Relaxed structures from a DFT study of Mg on Si's site at the 30° Shockley partial in Si (Fd-3m)

They can include metastable forms and reference structures, such as a clean host or a free molecule. Learned potentials proposed many of the starting structures, and made any amorphous part.

The defect in the dipole's cell (MgSi575, charge -2), relaxed in r2SCAN:
576
Lattice="20.5541 -18.8822 0.9265 19.5229 18.8822 -0.7957 0 0 15.3992" pbc="T T T"
Si 11.991 6.632 -0.26
Si 12 9.003 -0.307
Si 27.565 9.826 -0.267
Si 16.498 5.889 -0.151
Si 25.381 6.674 -0.18
Si 25.359 9.022 -0.187
Si 14.234 9.809 -0.197
Si 14.255 12.179 -0.182
Si 21.019 2.739 -0.05
Si 16.549 3.533 -0.086
Si 23.227 3.529 -0.079
Si 23.172 5.882 -0.129
Si 18.724 6.668 -0.125
Si 18.705 9.025 -0.139
Si 20.929 9.807 -0.136
Si 20.936 12.164 -0.105
Si 16.503 12.951 -0.109
Si 23.155 12.953 -0.133
Si 23.191 15.308 -0.065
Si 16.604 15.309 -0.012
Si 18.83 16.106 0.001
Si 12.378 -0.409 0.14
Si 18.915 -0.397 0.079
Si 14.55 0.389 0.066
Si 21.121 0.385 0.055
Si 25.73 -2.758 0.239
Si 12.419 -2.777 0.264
Si 10.286 -6.033 0.435
Si 10.282 -3.725 0.436
Si 30.315 -3.428 0.433
Si 30.334 -5.827 0.489
Si 8.046 -6.725 0.555
Si 5.875 -2.773 0.672
Si 32.602 -2.717 0.823
Si 5.949 -0.392 0.85
Si 3.785 0.411 0.942
Si 39.556 -0.405 1.072
Si 37.366 0.401 1.123
Si 4.062 2.766 1.162
Si 6.331 3.532 1.242
Si 32.827 -0.372 1.274
Si 6.378 5.897 1.318
Si 33.111 3.617 1.436
Si 33.129 5.954 1.481
Si 8.628 6.65 1.517
Si 30.902 2.874 1.643
Si 28.698 6.718 1.604
Si 28.685 9.056 1.629
Si 10.88 9.842 1.577
Si 9.184 -0.623 1.717
Si 10.949 2.694 1.681
Si 13.139 5.87 1.688
Si 26.499 5.906 1.737
Si 15.357 9.032 1.74
Si 24.25 9.805 1.745
Si 24.349 2.743 1.846
Si 13.175 3.51 1.766
Si 26.542 3.556 1.783
Si 19.841 5.881 1.808
Si 15.368 6.669 1.761
Si 22.058 6.664 1.796
Si 22.036 9.017 1.785
Si 17.591 9.808 1.786
Si 17.605 12.167 1.817
Si 24.251 12.152 1.773
Si 19.836 12.952 1.832
Si 28.831 -0.384 1.914
Si 24.484 0.387 1.922
Si 17.677 2.745 1.861
Si 19.895 3.526 1.863
Si 19.903 15.31 1.915
Si 22.122 16.108 1.892
Si 15.595 -0.402 2.039
Si 22.275 -0.4 1.97
Si 11.244 0.368 2.037
Si 17.799 0.392 2
Si 17.965 -16.111 2.097
Si 20.189 -15.316 2.079
Si 20.24 -12.959 2.15
Si 20.164 -3.533 2.117
Si 15.719 -2.754 2.124
Si 22.376 -2.754 2.12
Si 15.819 -12.154 2.204
Si 22.47 -12.175 2.166
Si 15.82 -9.805 2.229
Si 22.489 -9.815 2.195
Si 18.036 -9.023 2.192
Si 24.723 -9.036 2.241
Si 18.015 -6.671 2.179
Si 24.714 -6.673 2.217
Si 13.568 -5.904 2.242
Si 20.232 -5.888 2.168
Si 13.522 -3.551 2.191
Si 26.907 -3.52 2.199
Si 11.384 -9.062 2.347
Si 26.947 -5.886 2.291
Si 9.169 -2.883 2.327
Si 29.144 -2.712 2.296
Si 30.89 0.613 2.253
Si 29.203 -9.849 2.399
Si 11.373 -6.725 2.371
Si 31.445 -6.654 2.456
Si 6.94 -5.955 2.499
Si 6.962 -3.617 2.546
Si 33.696 -5.899 2.662
Si 33.737 -3.531 2.74
Si 7.254 0.366 2.697
Si 36.013 -2.774 2.821
Si 2.716 -0.404 2.862
Si 0.526 0.402 2.915
Si 36.288 -0.416 3.039
Si 34.12 0.382 3.13
Si 7.476 2.707 3.15
Si 34.194 2.765 3.308
Si 32.023 6.721 3.425
Si 9.747 3.434 3.536
Si 29.789 3.717 3.536
Si 9.753 5.826 3.477
Si 29.784 6.026 3.54
Si 11.99 9.036 3.535
Si 11.989 6.652 3.579
Si 27.58 9.812 3.583
Si 14.32 2.727 3.727
Si 27.648 2.77 3.702
Si 16.494 5.885 3.701
Si 23.18 5.884 3.718
Si 18.722 6.664 3.727
Si 25.385 6.691 3.663
Si 18.707 9.021 3.711
Si 25.362 9.036 3.66
Si 14.229 9.82 3.652
Si 20.931 9.806 3.714
Si 14.244 12.191 3.68
Si 20.944 12.163 3.743
Si 16.49 12.957 3.743
Si 23.166 12.951 3.716
Si 27.701 0.398 3.812
Si 21.022 2.744 3.796
Si 16.543 3.527 3.767
Si 23.231 3.529 3.767
Si 16.54 15.319 3.825
Si 23.226 15.309 3.782
Si 18.784 16.107 3.843
Si 18.952 -0.394 3.915
Si 25.526 -0.399 3.899
Si 14.44 0.381 3.948
Si 21.157 0.391 3.889
Si 21.274 -16.112 3.997
Si 16.878 -15.312 4.044
Si 23.516 -15.318 4.021
Si 19.036 -2.748 4.024
Si 12.225 -0.428 4.047
Si 16.915 -12.956 4.11
Si 23.576 -12.959 4.095
Si 19.134 -12.17 4.084
Si 19.145 -9.813 4.113
Si 21.369 -9.031 4.117
Si 21.352 -6.674 4.102
Si 16.9 -5.89 4.105
Si 23.578 -5.896 4.128
Si 16.834 -3.538 4.051
Si 23.523 -3.539 4.058
Si 12.413 -2.773 4.123
Si 25.749 -2.749 4.09
Si 25.819 -12.184 4.16
Si 12.504 -9.83 4.245
Si 25.847 -9.816 4.181
Si 14.709 -9.026 4.164
Si 14.691 -6.677 4.156
Si 28.094 -6.654 4.248
Si 28.088 -9.036 4.298
Si 10.242 -5.912 4.292
Si 10.223 -3.552 4.3
Si 30.338 -3.447 4.277
Si 8.044 -6.724 4.406
Si 30.336 -5.837 4.352
Si 5.925 -2.792 4.514
Si 6.131 -0.43 4.636
Si 32.627 -2.738 4.672
Si 3.924 0.394 4.745
Si 30.929 0.611 4.709
Si 32.981 -0.404 5.03
Si 39.488 -0.405 4.958
Si 37.293 0.396 5.025
Si 4.083 2.758 5.001
Si 6.346 3.522 5.076
Si 6.387 5.891 5.16
Si 33.128 3.612 5.255
Si 33.135 5.951 5.324
Si 30.927 2.864 5.368
Si 8.633 6.649 5.363
Si 10.877 9.848 5.435
Si 10.921 2.68 5.545
Si 13.13 5.858 5.527
Si 28.694 6.724 5.504
Si 28.685 9.06 5.504
Si 13.161 3.494 5.611
Si 26.53 3.571 5.614
Si 26.491 5.917 5.58
Si 15.36 6.664 5.609
Si 22.061 6.663 5.644
Si 15.353 9.029 5.587
Si 22.036 9.016 5.635
Si 17.589 9.805 5.631
Si 24.25 9.801 5.599
Si 24.247 12.148 5.63
Si 28.975 -0.357 5.674
Si 17.683 2.746 5.709
Si 24.34 2.748 5.7
Si 19.899 3.527 5.713
Si 19.844 5.881 5.657
Si 17.606 12.165 5.661
Si 19.838 12.952 5.674
Si 19.904 15.31 5.738
Si 22.128 16.108 5.719
Si 15.632 -0.401 5.847
Si 22.241 -0.399 5.844
Si 17.827 0.394 5.822
Si 24.438 0.392 5.818
Si 20.178 -15.316 5.935
Si 17.949 -16.115 5.955
Si 20.234 -12.958 6.003
Si 15.822 -12.153 6.049
Si 22.464 -12.171 6.019
Si 22.488 -9.811 6.046
Si 18.036 -9.024 6.043
Si 18.013 -6.671 6.032
Si 20.229 -5.89 6.02
Si 13.529 -3.553 6.043
Si 20.158 -3.536 5.954
Si 15.725 -2.754 5.972
Si 22.367 -2.754 5.952
Si 11.087 0.349 5.988
Si 15.82 -9.804 6.079
Si 24.723 -9.03 6.095
Si 24.718 -6.666 6.069
Si 13.574 -5.905 6.086
Si 26.953 -5.874 6.145
Si 26.916 -3.504 6.054
Si 29.164 -2.694 6.117
Si 11.384 -9.062 6.173
Si 11.377 -6.726 6.172
Si 29.203 -9.849 6.252
Si 31.435 -6.645 6.335
Si 9.143 -2.873 6.308
Si 6.934 -5.959 6.354
Si 6.945 -3.622 6.427
Si 33.685 -5.893 6.53
Si 33.716 -3.524 6.632
Si 35.987 -2.766 6.688
Si 2.777 -0.404 6.654
Si 0.584 0.4 6.72
Si 7.089 0.393 6.651
Si 36.145 -0.399 6.937
Si 9.14 -0.621 6.962
Si 7.447 2.722 7.02
Si 33.933 0.416 7.051
Si 34.151 2.78 7.167
Si 9.746 5.828 7.331
Si 32.026 6.723 7.269
Si 9.731 3.442 7.392
Si 29.848 3.544 7.378
Si 29.829 5.905 7.383
Si 11.991 6.631 7.419
Si 12 9.001 7.369
Si 27.565 9.826 7.434
Si 27.641 2.803 7.525
Si 16.498 5.89 7.549
Si 25.381 6.674 7.52
Si 25.36 9.022 7.513
Si 14.229 9.815 7.499
Si 14.246 12.188 7.536
Si 27.821 0.475 7.584
Si 14.33 2.736 7.574
Si 21.019 2.74 7.65
Si 16.55 3.534 7.614
Si 23.227 3.53 7.622
Si 23.172 5.882 7.571
Si 18.725 6.669 7.575
Si 18.705 9.026 7.561
Si 20.929 9.807 7.564
Si 20.936 12.164 7.594
Si 16.496 12.954 7.585
Si 23.155 12.952 7.568
Si 23.192 15.308 7.634
Si 25.626 -0.392 7.712
Si 16.583 15.314 7.652
Si 18.817 16.106 7.674
Si 21.287 -16.113 7.837
Si 12.379 -0.409 7.84
Si 18.915 -0.397 7.778
Si 14.551 0.39 7.767
Si 21.12 0.386 7.756
Si 16.854 -15.318 7.899
Si 23.527 -15.322 7.86
Si 23.581 -12.962 7.938
Si 19.126 -12.173 7.935
Si 16.839 -3.536 7.904
Si 23.496 -3.533 7.886
Si 19.047 -2.75 7.877
Si 25.708 -2.75 7.92
Si 16.904 -12.96 7.962
Si 25.824 -12.191 8.005
Si 19.143 -9.815 7.963
Si 25.848 -9.821 8.03
Si 14.705 -9.029 8.015
Si 21.367 -9.032 7.968
Si 14.682 -6.68 8.009
Si 21.356 -6.674 7.951
Si 16.893 -5.889 7.957
Si 23.581 -5.892 7.979
Si 12.42 -2.776 7.967
Si 12.491 -9.814 8.093
Si 28.087 -9.035 8.15
Si 28.09 -6.652 8.105
Si 10.286 -6.032 8.136
Si 10.283 -3.725 8.138
Si 30.284 -3.414 8.138
Si 30.321 -5.818 8.229
Si 8.047 -6.725 8.255
Si 5.876 -2.773 8.371
Si 5.949 -0.393 8.548
Si 32.579 -2.723 8.569
Si 3.785 0.409 8.64
Si 39.55 -0.407 8.763
Si 37.36 0.398 8.82
Si 4.061 2.763 8.861
Si 6.33 3.529 8.941
Si 32.814 -0.377 8.996
Si 6.376 5.892 9.017
Si 33.104 3.616 9.129
Si 33.127 5.952 9.176
Si 8.625 6.65 9.216
Si 28.699 6.717 9.307
Si 28.686 9.055 9.33
Si 10.893 9.819 9.252
Si 9.184 -0.624 9.418
Si 10.949 2.695 9.38
Si 30.901 2.861 9.352
Si 13.137 5.878 9.381
Si 26.502 5.898 9.433
Si 15.354 9.033 9.438
Si 24.251 9.802 9.448
Si 24.351 2.744 9.546
Si 13.174 3.516 9.462
Si 26.549 3.547 9.482
Si 19.842 5.881 9.509
Si 15.367 6.671 9.458
Si 22.059 6.664 9.498
Si 22.036 9.017 9.485
Si 17.587 9.812 9.483
Si 17.603 12.173 9.514
Si 24.251 12.151 9.474
Si 19.833 12.954 9.528
Si 28.782 -0.322 9.564
Si 24.482 0.39 9.631
Si 17.679 2.744 9.561
Si 19.898 3.526 9.565
Si 19.889 15.312 9.601
Si 22.113 16.108 9.584
Si 15.597 -0.4 9.74
Si 22.276 -0.4 9.671
Si 11.244 0.369 9.737
Si 17.803 0.391 9.702
Si 17.962 -16.114 9.793
Si 20.186 -15.318 9.776
Si 20.238 -12.961 9.848
Si 20.178 -3.533 9.811
Si 15.724 -2.753 9.827
Si 22.395 -2.754 9.814
Si 15.817 -12.155 9.903
Si 22.467 -12.177 9.866
Si 15.82 -9.806 9.928
Si 22.488 -9.816 9.894
Si 18.037 -9.023 9.891
Si 24.719 -9.037 9.943
Si 18.017 -6.67 9.879
Si 24.721 -6.671 9.921
Si 13.569 -5.903 9.943
Si 20.235 -5.888 9.869
Si 13.526 -3.551 9.892
Si 26.855 -3.508 9.859
Si 29 -2.604 9.886
Si 11.385 -9.062 10.048
Si 26.95 -5.877 10.005
Si 9.168 -2.883 10.029
Si 30.87 0.597 9.963
Si 29.205 -9.852 10.103
Si 11.374 -6.725 10.071
Si 31.441 -6.699 10.181
Si 6.94 -5.955 10.199
Si 6.96 -3.617 10.246
Si 33.682 -5.891 10.377
Si 7.254 0.366 10.397
Si 33.768 -3.518 10.485
Si 36.031 -2.778 10.498
Si 2.713 -0.405 10.559
Si 0.521 0.397 10.61
Si 36.288 -0.419 10.735
Si 34.133 0.412 10.824
Si 7.476 2.706 10.85
Si 34.2 2.782 11
Si 32.024 6.718 11.123
Si 9.746 3.435 11.236
Si 29.79 3.711 11.242
Si 9.753 5.826 11.176
Si 29.786 6.02 11.242
Si 11.99 9.03 11.231
Si 11.99 6.651 11.278
Si 27.58 9.811 11.283
Si 14.318 2.734 11.427
Si 27.651 2.764 11.41
Si 16.493 5.885 11.399
Si 23.182 5.882 11.419
Si 18.72 6.666 11.426
Si 25.391 6.679 11.367
Si 18.704 9.024 11.409
Si 25.365 9.027 11.361
Si 14.229 9.818 11.351
Si 20.928 9.808 11.413
Si 14.248 12.189 11.379
Si 20.942 12.166 11.441
Si 16.491 12.96 11.442
Si 23.164 12.952 11.415
Si 27.711 0.398 11.525
Si 21.028 2.741 11.498
Si 16.544 3.526 11.466
Si 23.236 3.527 11.47
Si 16.547 15.322 11.521
Si 23.215 15.31 11.479
Si 18.787 16.106 11.54
Si 18.958 -0.395 11.617
Si 25.535 -0.4 11.601
Si 14.439 0.385 11.648
Si 21.163 0.388 11.594
Si 21.269 -16.119 11.694
Si 16.883 -15.305 11.742
Si 23.51 -15.328 11.719
Si 19.054 -2.749 11.725
Si 12.225 -0.428 11.747
Si 16.918 -12.951 11.809
Si 23.567 -12.972 11.793
Si 19.137 -12.166 11.783
Si 19.148 -9.811 11.813
Si 21.371 -9.029 11.817
Si 21.357 -6.672 11.802
Si 16.903 -5.89 11.804
Si 23.583 -5.893 11.83
Si 16.847 -3.538 11.751
Si 23.534 -3.535 11.763
Si 12.414 -2.773 11.823
Si 25.756 -2.748 11.794
Si 25.806 -12.203 11.859
Si 12.506 -9.833 11.943
Si 25.832 -9.844 11.879
Si 14.711 -9.026 11.863
Si 14.693 -6.677 11.855
Si 28.104 -6.698 11.949
Mg 30.403 -3.409 11.874
Si 28.059 -9.059 11.995
Si 10.243 -5.913 11.992
Si 10.224 -3.552 12
Si 8.044 -6.725 12.106
Si 30.331 -5.953 12.069
Si 5.917 -2.792 12.213
Si 6.129 -0.43 12.336
Si 3.922 0.392 12.444
Si 30.947 0.573 12.423
Si 32.784 -2.674 12.452
Si 33.046 -0.364 12.742
Si 39.489 -0.407 12.657
Si 37.296 0.395 12.722
Si 4.081 2.756 12.7
Si 6.344 3.519 12.776
Si 6.385 5.886 12.858
Si 33.125 3.608 12.955
Si 33.135 5.946 13.023
Si 30.927 2.837 13.066
Si 8.631 6.648 13.063
Si 10.921 2.68 13.244
Si 13.127 5.866 13.233
Si 28.695 6.722 13.204
Si 28.686 9.058 13.203
Si 10.891 9.82 13.153
Si 13.159 3.5 13.314
Si 26.541 3.552 13.332
Si 26.496 5.902 13.289
Si 15.361 6.663 13.309
Si 22.061 6.664 13.343
Si 15.353 9.026 13.285
Si 22.035 9.016 13.333
Si 17.587 9.807 13.332
Si 24.25 9.8 13.297
Si 24.246 12.148 13.328
Si 28.983 -0.394 13.387
Si 17.684 2.745 13.407
Si 24.346 2.743 13.404
Si 19.901 3.527 13.411
Si 19.844 5.881 13.355
Si 17.608 12.167 13.359
Si 19.838 12.953 13.376
Si 19.896 15.312 13.444
Si 22.122 16.109 13.423
Si 15.632 -0.401 13.545
Si 17.828 0.393 13.522
Si 24.451 0.388 13.523
Si 20.177 -15.317 13.634
Si 22.253 -0.402 13.55
Si 17.95 -16.115 13.653
Si 20.234 -12.959 13.702
Si 15.821 -12.154 13.748
Si 22.463 -12.173 13.718
Si 22.488 -9.812 13.746
Si 18.037 -9.023 13.742
Si 18.015 -6.671 13.732
Si 20.232 -5.889 13.72
Si 13.532 -3.554 13.74
Si 20.174 -3.534 13.663
Si 15.729 -2.754 13.669
Si 22.389 -2.756 13.667
Si 11.087 0.349 13.687
Si 15.821 -9.805 13.779
Si 24.721 -9.033 13.791
Si 24.727 -6.667 13.769
Si 13.574 -5.906 13.785
Si 26.961 -5.874 13.831
Si 26.916 -3.499 13.775
Si 29.206 -9.853 13.946
Si 11.385 -9.065 13.873
Si 11.377 -6.729 13.872
Si 29.108 -2.692 13.896
Si 31.447 -6.698 14.013
Si 9.141 -2.873 14.006
Si 6.933 -5.958 14.053
Si 6.941 -3.621 14.125
Si 33.687 -5.893 14.224
Si 33.812 -3.521 14.34
Si 36.048 -2.774 14.423
Si 2.776 -0.404 14.356
Si 0.583 0.4 14.421
Si 7.088 0.393 14.351
Si 36.162 -0.4 14.643
Si 9.139 -0.62 14.661
Si 7.446 2.723 14.721
Si 33.967 0.455 14.753
Si 34.167 2.806 14.874
Si 9.746 5.828 15.031
Si 32.026 6.718 14.97
Si 9.731 3.441 15.092
Si 29.845 3.54 15.068
Si 29.829 5.901 15.082
Si 27.86 0.429 15.301
Si 14.33 2.736 15.274
Si 27.648 2.773 15.256
Si 25.648 -0.402 15.417
Si 21.287 -16.114 15.538
Si 16.867 -15.305 15.6
Si 23.527 -15.322 15.56
Si 23.582 -12.962 15.637
Si 19.131 -12.168 15.635
Si 16.839 -3.537 15.603
Si 23.509 -3.532 15.622
Si 19.046 -2.751 15.576
Si 16.911 -12.951 15.662
Si 25.825 -12.19 15.703
Si 19.146 -9.812 15.663
Si 25.85 -9.821 15.726
Si 14.704 -9.031 15.714
Si 21.369 -9.029 15.668
Si 14.681 -6.681 15.708
Si 21.357 -6.672 15.651
Si 16.893 -5.89 15.655
Si 23.582 -5.891 15.675
Si 12.491 -9.818 15.793
Si 28.089 -9.036 15.843
Si 28.097 -6.653 15.79
